Relaxed structures from a DFT study of Si on Zr's site in ZrO2 (P21/c)

They can include metastable forms and reference structures, such as a clean host or a free molecule. Learned potentials proposed many of the starting structures, and made any amorphous part.

A periodic cell (O96SiZr47, charge -1, net moment 1 μB), relaxed in HSE06:
144
Lattice="-4.2917 -10.4497 -5.2508 4.2917 -10.4497 5.2508 -11.1685 5.2249 5.2802" pbc="T T T"
Zr -3.403 -10.226 -3.756
O -4.967 -9.126 -2.701
O -4.495 -6.594 -2.494
O -4.531 -11.787 -2.42
O -2.608 -9.532 -1.854
O -2.616 -14.768 -1.835
O -7.771 -9.542 -1.84
O -2.64 -4.327 -1.841
Zr -6.067 -10.667 -1.495
Zr -6.066 -5.471 -1.534
Zr -3.819 -13.284 -1.082
Zr -8.97 -8.063 -1.091
Zr -3.809 -8.07 -1.087
O -2.078 -17.429 -0.819
O -7.269 -12.154 -0.759
O -2.125 -12.152 -0.778
O -12.452 -6.91 -0.769
O -7.259 -6.942 -0.775
O -2.123 -6.93 -0.749
O -5.373 -14.428 -0.108
O -0.232 -14.372 -0.134
O -10.528 -9.177 -0.115
O -5.37 -9.185 -0.09
O -0.245 -9.166 -0.142
O -10.509 -3.962 -0.112
O -5.382 -3.962 -0.135
O -0.257 -3.973 -0.09
O -0.149 -19.544 -0.003
O -10.09 -6.503 0.131
O -4.929 -6.496 0.144
O -4.938 -11.728 0.171
O -3.049 -13.958 0.806
O -3.025 -8.751 0.803
O -8.186 -8.748 0.786
O -13.262 -3.588 0.779
O -8.195 -3.51 0.807
O -3.041 -3.494 0.751
Zr -1.283 -18.119 1.094
Zr -6.493 -12.843 1.126
Zr -1.348 -12.844 1.097
Zr -11.664 -7.617 1.105
Zr -6.489 -7.614 1.123
Zr -1.338 -7.595 1.104
Zr -11.65 -2.386 1.116
Zr -6.508 -2.371 1.124
Zr -1.294 -2.373 1.141
Zr 0.839 -10.209 1.434
Zr -4.231 -15.471 1.541
Zr 0.92 -15.459 1.517
Zr -9.402 -10.227 1.544
Zr -4.245 -10.224 1.547
Zr -9.4 -5.009 1.541
Zr -4.233 -4.98 1.521
Zr 0.921 -4.993 1.517
Zr -4.241 0.214 1.535
O -2.529 -16.578 1.83
O -2.529 -11.34 1.847
O -2.53 -6.115 1.844
O -7.695 -0.878 1.849
O -2.543 -0.908 1.848
O -7.694 -11.368 1.868
O -12.832 -6.143 1.879
O -7.686 -6.13 1.854
O -5.806 -14.329 2.514
O -0.665 -14.34 2.496
O -10.962 -9.091 2.521
O -5.795 -9.098 2.53
O -0.546 -9.107 2.525
O -10.946 -3.885 2.522
O -5.797 -3.872 2.491
O -0.647 -3.872 2.518
O -5.807 1.351 2.505
O -5.351 -17.011 2.754
O -5.357 -11.787 2.781
O -0.224 -11.802 2.755
O -10.506 -11.715 2.79
O -10.492 -6.562 2.765
O -5.349 -6.554 2.78
O -0.2 -6.576 2.76
O -10.515 -1.344 2.783
O -5.366 -1.331 2.763
O -8.607 -14.768 3.417
O -3.476 -14.779 3.426
O 1.901 -9.755 3.378
O -8.602 -9.514 3.394
O -3.445 -9.524 3.408
O -8.622 -4.322 3.425
O -3.455 -4.297 3.394
O -8.662 0.92 3.439
Zr -6.932 -15.903 3.74
Zr -1.769 -10.685 3.746
Zr -12.089 -5.453 3.719
Zr -1.751 -5.447 3.729
Zr -6.959 -0.197 3.733
Zr -12.063 -10.658 3.756
Zr -6.932 -10.689 3.761
Zr -6.92 -5.449 3.753
Zr -12.069 -0.223 3.769
Zr 0.442 -13.321 4.14
Zr -4.678 -2.829 4.145
Zr -9.871 -13.326 4.18
Zr -4.683 -13.286 4.172
Zr -9.813 -8.066 4.162
Zr -4.657 -8.052 4.171
Zr 0.537 -8.076 4.172
Zr -9.822 -2.828 4.156
Zr -9.926 2.472 4.192
O 2.248 -12.146 4.397
O -2.966 -12.158 4.475
O -8.147 -12.139 4.498
O -8.113 -6.926 4.498
O -2.959 -6.909 4.475
O -8.129 -1.708 4.469
O -1.05 -9.196 5.116
O -6.234 -3.946 5.102
O -6.231 -9.165 5.155
O -10.95 -11.681 5.402
O -5.796 -11.706 5.398
O -0.63 -11.732 5.385
O -10.967 -6.48 5.375
O -5.781 -6.479 5.442
O -0.587 -6.534 5.36
O -10.934 -1.282 5.411
O -5.79 -1.266 5.393
O -10.841 3.814 5.617
O -9.02 -8.84 5.992
O -3.844 -8.762 6.001
O 1.264 -8.756 6.02
O -3.894 -3.54 6.023
O -9.036 1.668 6.031
O -9.053 -3.551 6.054
Zr -7.305 -7.684 6.363
Zr -2.201 -7.608 6.356
Zr -7.34 -2.366 6.378
Zr -5.123 -10.152 6.842
Zr -5.118 -4.939 6.807
O -8.582 -11.401 7.149
O -8.792 -6.342 7.08
O -3.423 -6.154 7.122
O -8.56 -0.907 7.122
O -6.545 -3.727 7.689
O -6.814 -9.149 7.839
O -6.711 -6.369 8.241
Si -8.302 -5.874 8.59

A periodic cell (O96SiZr47), relaxed in HSE06:
144
Lattice="-4.2917 -10.4497 -5.2508 4.2917 -10.4497 5.2508 -11.1685 5.2249 5.2802" pbc="T T T"
Zr -3.386 -10.23 -3.746
O -4.941 -9.108 -2.78
O -4.496 -11.803 -2.505
O -4.496 -6.559 -2.535
O -2.607 -9.537 -1.861
O -2.616 -4.31 -1.85
O -2.617 -14.757 -1.83
O -7.761 -9.557 -1.823
Zr -6.053 -10.674 -1.52
Zr -6.06 -5.445 -1.537
Zr -3.83 -13.284 -1.097
Zr -8.96 -8.069 -1.06
Zr -3.809 -8.047 -1.125
O -2.116 -17.379 -0.794
O -7.259 -12.179 -0.792
O -12.417 -6.948 -0.772
O -7.267 -6.924 -0.792
O -2.101 -6.929 -0.782
O -2.132 -12.124 -0.742
O -0.222 -19.623 -0.151
O -5.358 -9.147 -0.181
O -5.379 -14.408 -0.125
O -0.208 -14.382 -0.115
O -10.555 -9.207 -0.095
O -0.227 -9.191 -0.113
O -0.229 -3.954 -0.148
O -10.532 -3.945 -0.107
O -5.397 -3.943 -0.126
O -4.95 -11.679 0.146
O -4.909 -6.482 0.057
O -10.104 -6.498 0.151
O -3.062 -13.921 0.811
O -8.238 -8.738 0.789
O -3.06 -8.72 0.798
O -13.349 -3.526 0.789
O -8.199 -3.509 0.797
O -3.061 -3.502 0.789
Zr -1.333 -18.059 1.085
Zr -6.495 -12.828 1.114
Zr -1.379 -12.778 1.144
Zr -11.653 -7.624 1.132
Zr -6.48 -7.622 1.099
Zr -1.344 -7.621 1.107
Zr -11.663 -2.385 1.109
Zr -6.484 -2.396 1.116
Zr -1.351 -2.405 1.089
Zr -4.242 -15.424 1.533
Zr 0.91 -15.434 1.515
Zr 0.905 -10.24 1.541
Zr -4.276 -5.049 1.519
Zr 0.895 -5.01 1.53
Zr -4.232 0.214 1.546
Zr -9.397 -10.238 1.551
Zr -4.326 -10.135 1.56
Zr -9.399 -4.999 1.558
O -2.539 -16.555 1.822
O -7.757 -6.172 1.847
O -2.531 -0.897 1.833
O -7.731 -11.398 1.865
O -2.6 -11.263 1.934
O -12.853 -6.14 1.87
O -2.537 -6.128 1.854
O -7.683 -0.906 1.873
O -6.008 -9.247 2.304
O -5.809 -14.328 2.516
O -0.652 -14.303 2.495
O -10.964 -9.11 2.537
O -0.674 -9.101 2.526
O -10.969 -3.883 2.531
O -5.807 -3.87 2.506
O -0.679 -3.903 2.504
O -5.796 1.345 2.544
O -5.402 -6.535 2.606
O -5.321 -17.004 2.781
O -10.528 -11.796 2.773
O -5.362 -11.795 2.772
O -0.262 -11.754 2.787
O -10.525 -6.572 2.797
O -0.222 -6.573 2.768
O -10.503 -1.349 2.774
O -5.352 -1.344 2.772
O -8.622 -14.785 3.414
O -3.469 -14.743 3.413
O 1.685 -9.552 3.411
O -8.625 -9.538 3.428
O -3.499 -4.363 3.433
O -8.608 -4.334 3.421
O -8.643 0.86 3.463
O -3.711 -9.329 3.611
Zr -6.871 -10.612 3.704
Zr -6.854 -5.524 3.667
Zr -1.834 -5.489 3.739
Zr -6.916 -15.893 3.759
Zr -12.073 -10.661 3.756
Zr -1.848 -10.607 3.778
Zr -12.087 -5.445 3.757
Zr -12.083 -0.231 3.75
Zr -6.918 -0.244 3.77
Zr 0.484 -8.064 4.149
Zr -9.806 -13.276 4.153
Zr -4.684 -13.28 4.166
Zr 0.469 -13.271 4.156
Zr -9.818 -8.06 4.182
Zr -9.814 -2.869 4.172
Zr -4.678 -2.857 4.168
Zr -9.817 2.376 4.165
O 2.179 -12.152 4.455
O -8.117 -12.145 4.478
O -3.011 -12.103 4.504
O -3.088 -7.038 4.536
O -8.072 -6.931 4.507
O -8.109 -1.745 4.49
Si -4.423 -8.139 4.695
O -5.939 -9.098 5.022
O -6.209 -4.081 5.142
O -1.098 -9.155 5.158
O -5.535 -6.705 5.307
O -10.944 -11.706 5.388
O -5.817 -11.692 5.404
O -0.663 -11.695 5.385
O -10.946 -6.503 5.437
O -0.675 -6.484 5.375
O -10.944 -1.272 5.411
O -5.791 -1.314 5.401
O -10.941 3.953 5.375
O -8.98 -8.78 6.03
O 1.233 -8.725 6.047
O -3.895 -3.53 6.045
O -9.066 -3.531 6.07
O -9.077 1.71 6.067
O -3.852 -8.713 6.172
Zr -7.301 -7.618 6.334
Zr -2.102 -7.597 6.436
Zr -7.362 -2.411 6.387
Zr -5.101 -10.29 6.818
Zr -5.057 -5.039 6.771
O -8.565 -11.364 7.125
O -8.538 -6.152 7.104
O -3.341 -6.117 7.118
O -8.56 -0.911 7.119
O -6.656 -9.13 7.714
O -6.648 -3.899 7.753
O -6.195 -6.581 7.972
Zr -7.766 -5.453 8.983

A periodic cell (O96SiZr47, charge -1, net moment 1 μB), relaxed in HSE06:
144
Lattice="-4.2917 -10.4497 -5.2508 4.2917 -10.4497 5.2508 -11.1685 5.2249 5.2802" pbc="T T T"
Zr -3.386 -10.235 -3.726
O -4.967 -9.124 -2.733
O -4.495 -11.796 -2.491
O -4.503 -6.578 -2.497
O -2.619 -4.328 -1.852
O -2.614 -14.77 -1.834
O -7.784 -9.592 -1.802
O -2.623 -9.539 -1.84
Zr -6.06 -10.65 -1.543
Zr -6.059 -5.445 -1.522
Zr -3.81 -13.29 -1.102
Zr -8.978 -8.053 -1.097
Zr -3.82 -8.054 -1.092
O -2.107 -17.393 -0.786
O -7.184 -12.298 -0.82
O -2.114 -12.153 -0.79
O -12.434 -6.901 -0.767
O -7.255 -6.94 -0.79
O -2.124 -6.92 -0.771
O -5.361 -3.949 -0.165
O -0.237 -19.632 -0.101
O -5.366 -14.415 -0.108
O -0.219 -14.399 -0.144
O -5.375 -9.18 -0.122
O -0.252 -9.176 -0.13
O -10.538 -9.125 -0.127
O -0.222 -3.954 -0.131
O -10.548 -3.95 -0.114
O -4.941 -11.71 0.149
O -10.084 -6.483 0.131
O -4.94 -6.483 0.137
O -3.049 -13.951 0.793
O -8.198 -8.746 0.789
O -3.051 -8.723 0.797
O -13.351 -3.532 0.798
O -8.218 -3.518 0.799
O -3.052 -3.515 0.793
Zr -1.354 -18.074 1.101
Zr -1.331 -12.836 1.089
Zr -11.636 -7.612 1.109
Zr -6.514 -7.605 1.123
Zr -1.347 -7.597 1.114
Zr -11.648 -2.393 1.121
Zr -6.468 -2.393 1.147
Zr -1.347 -2.4 1.1
Zr -6.413 -12.817 1.176
Zr -4.236 -15.454 1.537
Zr 0.906 -15.452 1.51
Zr -9.42 -10.224 1.521
Zr -4.236 -10.206 1.541
Zr 0.909 -10.216 1.516
Zr -9.392 -5.005 1.547
Zr -4.298 -4.982 1.523
Zr 0.929 -5.008 1.521
Zr -4.288 0.18 1.54
O -2.533 -16.561 1.834
O -7.681 -11.373 1.829
O -2.541 -11.351 1.838
O -2.521 -0.884 1.829
O -7.728 -6.163 1.857
O -12.852 -6.127 1.864
O -2.549 -6.112 1.879
O -7.78 -0.969 1.88
O -5.92 -4.014 2.366
O -5.799 -14.311 2.518
O -0.655 -14.336 2.478
O -10.963 -9.107 2.51
O -5.814 -9.108 2.512
O -0.658 -9.103 2.505
O -10.974 -3.886 2.519
O -0.652 -3.889 2.505
O -5.802 1.396 2.516
O -5.429 -1.229 2.615
O -0.208 -11.799 2.728
O -5.359 -16.98 2.761
O -10.505 -11.796 2.789
O -5.344 -11.78 2.779
O -10.523 -6.572 2.765
O -5.348 -6.575 2.767
O -0.201 -6.572 2.763
O -10.541 -1.345 2.781
O -3.473 -14.769 3.421
O -8.607 -14.715 3.366
O -8.628 -9.551 3.432
O 1.661 -9.572 3.433
O -3.471 -9.544 3.417
O -8.65 -4.333 3.441
O -8.621 0.908 3.433
O -3.471 -4.272 3.455
Zr -6.937 -15.885 3.732
Zr -12.071 -10.683 3.741
Zr -6.933 -10.668 3.749
Zr -1.766 -10.681 3.729
Zr -1.733 -5.476 3.738
Zr -12.076 -5.442 3.746
Zr -6.887 -0.275 3.741
Zr -6.88 -5.378 3.753
Zr -12.085 -0.219 3.752
Zr 0.477 -13.28 4.136
Zr -9.841 -13.282 4.177
Zr -4.662 -13.282 4.196
Zr -4.684 -8.058 4.164
Zr 0.482 -8.078 4.171
Zr -9.809 -8.049 4.162
Zr -9.835 -2.836 4.179
Zr -9.822 2.377 4.165
Si -4.079 -3.015 4.353
O -8.131 -12.151 4.486
O 2.197 -12.181 4.457
O -2.97 -12.149 4.493
O -8.109 -6.929 4.483
O -2.963 -6.93 4.471
O -8.147 -1.724 4.484
O -6.244 -9.19 5.138
O -1.095 -9.196 5.136
O -0.609 -11.735 5.331
O -6.372 -4.072 5.292
O -10.95 -11.721 5.405
O -5.804 -11.723 5.396
O -10.94 -6.486 5.389
O -5.752 -6.543 5.393
O -0.63 -6.501 5.383
O -10.96 -1.262 5.412
O -10.946 3.956 5.404
O -5.896 -1.158 5.451
O -3.861 -3.546 5.938
O -3.898 -8.754 6.048
O -9.061 -8.738 6.056
O 1.232 -8.718 6.061
O -9.104 -3.488 6.082
O -9.059 1.717 6.057
Zr -7.314 -2.406 6.333
Zr -7.358 -7.609 6.356
Zr -2.211 -7.607 6.37
Zr -5.099 -10.234 6.809
Zr -5.174 -5.019 6.793
O -8.568 -11.362 7.113
O -8.553 -6.122 7.117
O -3.409 -6.12 7.096
O -8.559 -0.904 7.126
O -6.677 -9.1 7.775
O -6.685 -3.877 7.838
O -6.216 -6.554 8.014
Zr -7.789 -5.447 9.012
